Relaxed structures from a DFT study of these cases:
- a full inhibitor layer of hexafluoroacetylacetone (enol) (bound by Hhfac → C5HO2F6* + ½ H2) on bare TiN(100)
- an inhibitor layer of hexafluoroacetylacetone (enol) (bound by Hhfac → C5HO2F6* + ½ H2) on bare TiN(100)

They can include metastable forms and reference structures, such as a clean host or a free molecule. Learned potentials proposed many of the starting structures, and made any amorphous part.

A slab (C20F24H4N80O8Ti80), relaxed in r2SCAN+rVV10 with the first 80 atoms held:
216
Lattice="13.3585 0 0 0 13.3585 0 0 0 25" pbc="T T F"
N 0 0 6
N 6.679 0 6
Ti 4.676 0.668 6
Ti 11.355 0.668 6
N 2.672 1.336 6
N 9.351 1.336 6
Ti 0.668 2.004 6
Ti 7.347 2.004 6
N 5.343 2.672 6
N 12.023 2.672 6
Ti 3.34 3.34 6
Ti 10.019 3.34 6
N 1.336 4.008 6
N 8.015 4.008 6
Ti 6.011 4.676 6
Ti 12.691 4.676 6
N 4.008 5.343 6
N 10.687 5.343 6
Ti 2.004 6.011 6
Ti 8.683 6.011 6
N 0 6.679 6
N 6.679 6.679 6
Ti 4.676 7.347 6
Ti 11.355 7.347 6
N 2.672 8.015 6
N 9.351 8.015 6
Ti 0.668 8.683 6
Ti 7.347 8.683 6
N 5.343 9.351 6
N 12.023 9.351 6
Ti 3.34 10.019 6
Ti 10.019 10.019 6
N 1.336 10.687 6
N 8.015 10.687 6
Ti 6.011 11.355 6
Ti 12.691 11.355 6
N 4.008 12.023 6
N 10.687 12.023 6
Ti 2.004 12.691 6
Ti 8.683 12.691 6
Ti 0 0 8.112
Ti 6.679 0 8.112
N 4.676 0.668 8.112
N 11.355 0.668 8.112
Ti 2.672 1.336 8.112
Ti 9.351 1.336 8.112
N 0.668 2.004 8.112
N 7.347 2.004 8.112
Ti 5.343 2.672 8.112
Ti 12.023 2.672 8.112
N 3.34 3.34 8.112
N 10.019 3.34 8.112
Ti 1.336 4.008 8.112
Ti 8.015 4.008 8.112
N 6.011 4.676 8.112
N 12.691 4.676 8.112
Ti 4.008 5.343 8.112
Ti 10.687 5.343 8.112
N 2.004 6.011 8.112
N 8.683 6.011 8.112
Ti 0 6.679 8.112
Ti 6.679 6.679 8.112
N 4.676 7.347 8.112
N 11.355 7.347 8.112
Ti 2.672 8.015 8.112
Ti 9.351 8.015 8.112
N 0.668 8.683 8.112
N 7.347 8.683 8.112
Ti 5.343 9.351 8.112
Ti 12.023 9.351 8.112
N 3.34 10.019 8.112
N 10.019 10.019 8.112
Ti 1.336 10.687 8.112
Ti 8.015 10.687 8.112
N 6.011 11.355 8.112
N 12.691 11.355 8.112
Ti 4.008 12.023 8.112
Ti 10.687 12.023 8.112
N 2.004 12.691 8.112
N 8.683 12.691 8.112
Ti 4.674 0.652 10.214
Ti 11.334 0.691 10.211
N 2.671 1.33 10.239
Ti 0.665 2 10.22
Ti 7.373 2.026 10.22
N 5.346 2.668 10.242
N 12.016 2.671 10.246
Ti 3.335 3.344 10.221
Ti 9.994 3.326 10.235
N 1.335 4.009 10.238
Ti 6.033 4.668 10.214
Ti 12.687 4.658 10.233
N 4.016 5.349 10.243
N 10.687 5.34 10.248
Ti 2.009 6.022 10.21
Ti 8.687 6.007 10.237
N 13.355 6.681 10.242
Ti 4.661 7.377 10.227
Ti 11.34 7.367 10.215
Ti 0.7 8.694 10.222
Ti 7.356 8.698 10.231
Ti 3.336 10.024 10.234
Ti 9.991 10.003 10.224
Ti 5.998 11.323 10.225
Ti 12.703 11.342 10.227
N 10.687 12.019 10.244
Ti 2.02 12.662 10.215
Ti 8.676 12.684 10.232
N 6.678 13.357 10.248
N 13.357 13.354 10.241
N 9.348 1.333 10.261
N 8.018 4.016 10.268
N 6.676 6.684 10.251
N 2.674 8.017 10.265
N 9.346 8.011 10.265
N 5.341 9.347 10.271
N 12.026 9.352 10.25
N 1.338 10.687 10.264
N 8.01 10.691 10.264
N 4.011 12.019 10.263
Ti 6.684 0.006 12.235
Ti 2.671 1.342 12.23
Ti 5.334 2.678 12.229
Ti 1.335 4.001 12.233
Ti 4 5.341 12.232
Ti 10.69 5.344 12.239
Ti 0.005 6.658 12.226
Ti 6.681 6.673 12.242
Ti 10.68 12.027 12.225
Ti 0.003 13.35 12.229
N 4.677 0.692 12.328
N 11.37 0.652 12.31
N 7.326 1.988 12.326
Ti 12.041 2.662 12.276
N 10.035 3.359 12.316
N 5.994 4.678 12.341
N 2 5.99 12.332
N 8.686 6.018 12.342
N 4.687 7.318 12.328
N 11.369 7.333 12.317
N 0.652 8.669 12.294
N 7.343 8.664 12.31
Ti 12.039 9.344 12.26
N 3.336 10.021 12.272
N 10.037 10.037 12.303
N 6.015 11.368 12.29
N 12.671 11.363 12.349
N 1.987 12.72 12.313
N 8.686 12.696 12.329
Ti 9.34 1.331 12.412
N 0.677 1.997 12.356
N 3.338 3.34 12.38
N 12.695 4.675 12.386
Ti 2.666 8.009 12.442
Ti 9.341 8.01 12.423
Ti 1.346 10.691 12.443
Ti 7.99 10.674 12.433
Ti 4.007 12.039 12.433
Ti 8.004 3.994 12.465
Ti 5.319 9.352 12.461
O 9.452 1.548 14.331
O 2.548 8.053 14.345
O 9.437 8.276 14.346
O 1.37 10.643 14.347
O 4.074 12.063 14.333
O 7.99 4.011 14.401
O 5.244 9.459 14.358
O 8.029 10.77 14.376
F 12.254 2.324 14.644
F 12.316 8.809 14.696
F 11.602 0.36 15.348
C 10.013 2.12 15.323
C 10.048 8.865 15.298
F 11.449 6.947 15.434
C 8.67 10.886 15.47
C 11.415 1.653 15.584
C 8.482 4.003 15.582
C 2.208 8.123 15.573
C 11.395 8.267 15.617
C 5.147 9.66 15.612
C 1.358 10.426 15.602
C 4.29 11.963 15.586
F 7.598 12.986 15.616
F 0.709 12.689 15.745
F 1.057 6.102 15.828
F 5.609 7.363 15.767
F 3.023 0.58 15.94
F 3.215 5.994 15.908
F 8.12 6.291 15.944
C 9.689 10.053 15.922
F 5.168 0.75 16.001
C 9.514 3.198 16.044
C 1.715 9.24 16.236
C 4.746 10.832 16.247
C 2.173 6.766 16.252
C 8.282 12.085 16.33
C 4.139 13.287 16.319
C 0.721 11.535 16.424
C 7.902 5.074 16.482
C 5.636 8.502 16.467
F 6.574 4.922 16.611
F 12.788 11.243 16.717
F 11.913 1.962 16.768
F 11.876 8.55 16.817
H 10.243 10.357 16.8
F 9.369 12.701 16.838
F 6.907 8.7 16.877
H 9.972 3.445 16.991
H 1.555 9.167 17.303
H 4.808 10.865 17.325
F 7.515 11.73 17.379
F 2.115 6.83 17.582
F 4.892 8.33 17.574
F 1.347 11.738 17.592
F 4.118 13.157 17.646
F 8.438 5.075 17.71
